Relaxed structures: Sr2BiF2

One point defect at a time was put into Sr2BiF2: Sr vacancy; Bi vacancy; Bi interstitial. The perfect cell has 25 atoms. Its lattice was held, and the atoms relaxed.

Sr2BiF2 (I4/mmm), relaxed in PBEsol:
{"group": "I4/mmm", "cell": {"a": 4.027, "c": 14.302}, "sites": [["Bi", "2a", 0, 0, 0], ["F", "4d", 0, 0.5, 0.25], ["Sr", "4e", 0, 0, 0.3478]]}

Sr2BiF2 (I4/mmm), relaxed in r2SCAN+D4+SOC:
{"group": "I4/mmm", "cell": {"a": 4.075, "c": 14.201}, "sites": [["Bi", "2a", 0, 0, 0], ["F", "4d", 0, 0.5, 0.25], ["Sr", "4e", 0, 0, 0.3484]]}

A neutral Sr vacancy in Sr2BiF2 (I4/mmm), 25-atom cell, relaxed in r2SCAN:
{"group": "I4", "cell": {"a": 9.096, "c": 14.39}, "sites": [["Bi", "2a", 0, 0, 0.3988], ["Bi", "8c", 0.0945, 0.6649, 0.8999], ["F", "4b", 0, 0.5, 0.1451], ["F", "8c", 0.0907, 0.1974, 0.6524], ["F", "8c", 0.1068, 0.2116, 0.1555], ["Sr", "2a", 0, 0, 0.7538], ["Sr", "8c", 0.0986, 0.7037, 0.2377], ["Sr", "8c", 0.1104, 0.7018, 0.5559]]}

A neutral Sr vacancy in Sr2BiF2 (I4/mmm), 25-atom cell, relaxed in PBEsol:
{"group": "I4", "cell": {"a": 9.005, "c": 14.302}, "sites": [["Bi", "2a", 0, 0, 0.3989], ["Bi", "8c", 0.0965, 0.6666, 0.8998], ["F", "4b", 0, 0.5, 0.145], ["F", "8c", 0.0906, 0.1976, 0.652], ["F", "8c", 0.1062, 0.2109, 0.1555], ["Sr", "2a", 0, 0, 0.7534], ["Sr", "8c", 0.099, 0.7034, 0.2382], ["Sr", "8c", 0.1108, 0.7014, 0.5558]]}

A neutral Sr vacancy in Sr2BiF2 (I4/mmm), 25-atom cell, relaxed in r2SCAN+D4+SOC:
{"group": "I4", "cell": {"a": 9.111, "c": 14.201}, "sites": [["Bi", "2a", 0, 0, 0.5998], ["Bi", "8c", 0.0966, 0.6839, 0.1002], ["F", "4b", 0, 0.5, 0.3454], ["F", "8c", 0.0919, 0.1989, 0.8502], ["F", "8c", 0.1081, 0.2134, 0.3573], ["Sr", "2a", 0, 0, 0.9508], ["Sr", "8c", 0.0983, 0.7029, 0.44], ["Sr", "8c", 0.1094, 0.7003, 0.754]]}

A neutral Bi vacancy in Sr2BiF2 (I4/mmm), 25-atom cell, relaxed in r2SCAN:
{"group": "I4/m", "cell": {"a": 9.096, "c": 14.39}, "sites": [["Bi", "8h", 0.1152, 0.6884, 0.5], ["F", "4d", 0, 0.5, 0.25], ["F", "16i", 0.0961, 0.1965, 0.2466], ["Sr", "4e", 0, 0, 0.3535], ["Sr", "16i", 0.1058, 0.6935, 0.1518]]}

A neutral Bi vacancy in Sr2BiF2 (I4/mmm), 25-atom cell, relaxed in PBEsol:
{"group": "I4/m", "cell": {"a": 9.005, "c": 14.302}, "sites": [["Bi", "8h", 0.1112, 0.6889, 0.5], ["F", "4d", 0, 0.5, 0.25], ["F", "16i", 0.0963, 0.197, 0.2464], ["Sr", "4e", 0, 0, 0.3531], ["Sr", "16i", 0.1058, 0.6939, 0.1515]]}

A neutral Bi vacancy in Sr2BiF2 (I4/mmm), 25-atom cell, relaxed in r2SCAN+D4+SOC:
{"group": "I4/m", "cell": {"a": 9.111, "c": 14.201}, "sites": [["Bi", "8h", 0.1176, 0.69, 0.5], ["F", "4d", 0, 0.5, 0.25], ["F", "16i", 0.096, 0.1964, 0.2463], ["Sr", "4e", 0, 0, 0.354], ["Sr", "16i", 0.1057, 0.6933, 0.1513]]}

A neutral Bi interstitial in Sr2BiF2 (I4/mmm), 25-atom cell, relaxed in r2SCAN:
{"group": "C2/m", "cell": {"a": 12.864, "b": 14.39, "c": 9.096, "beta": 135.0}, "sites": [["Bi", "4i", 0.0331, 0, 0.8791], ["Bi", "4i", 0.1005, 0.5, 0.8168], ["Bi", "4i", 0.2031, 0, 0.6305], ["F", "4h", 0, 0.2793, 0.5], ["F", "8j", 0.1053, 0.2566, 0.311], ["F", "8j", 0.1884, 0.2409, 0.0982], ["Sr", "4g", 0, 0.3488, 0], ["Sr", "8j", 0.1018, 0.1788, 0.7799], ["Sr", "8j", 0.2159, 0.3596, 0.6082]]}

A neutral Bi interstitial in Sr2BiF2 (I4/mmm), 25-atom cell, relaxed in PBEsol:
{"group": "C2/m", "cell": {"a": 12.736, "b": 14.302, "c": 9.005, "beta": 135.0}, "sites": [["Bi", "4i", 0.0372, 0, 0.8821], ["Bi", "4i", 0.0982, 0.5, 0.816], ["Bi", "4i", 0.201, 0, 0.6316], ["F", "4h", 0, 0.2814, 0.5], ["F", "8j", 0.1058, 0.2571, 0.3116], ["F", "8j", 0.1882, 0.2406, 0.0982], ["Sr", "4g", 0, 0.3488, 0], ["Sr", "8j", 0.101, 0.1799, 0.7787], ["Sr", "8j", 0.2173, 0.3607, 0.6094]]}

A neutral Bi interstitial in Sr2BiF2 (I4/mmm), 25-atom cell, relaxed in r2SCAN+D4+SOC:
{"group": "C2/m", "cell": {"a": 12.885, "b": 14.201, "c": 9.111, "beta": 135.0}, "sites": [["Bi", "4i", 0.0121, 0, 0.8563], ["Bi", "4i", 0.1034, 0.5, 0.8173], ["Bi", "4i", 0.2066, 0, 0.6374], ["F", "4h", 0, 0.2765, 0.5], ["F", "8j", 0.1043, 0.2561, 0.3099], ["F", "8j", 0.1886, 0.24, 0.0988], ["Sr", "4g", 0, 0.3488, 0], ["Sr", "8j", 0.1038, 0.1767, 0.7829], ["Sr", "8j", 0.2122, 0.3591, 0.6038]]}
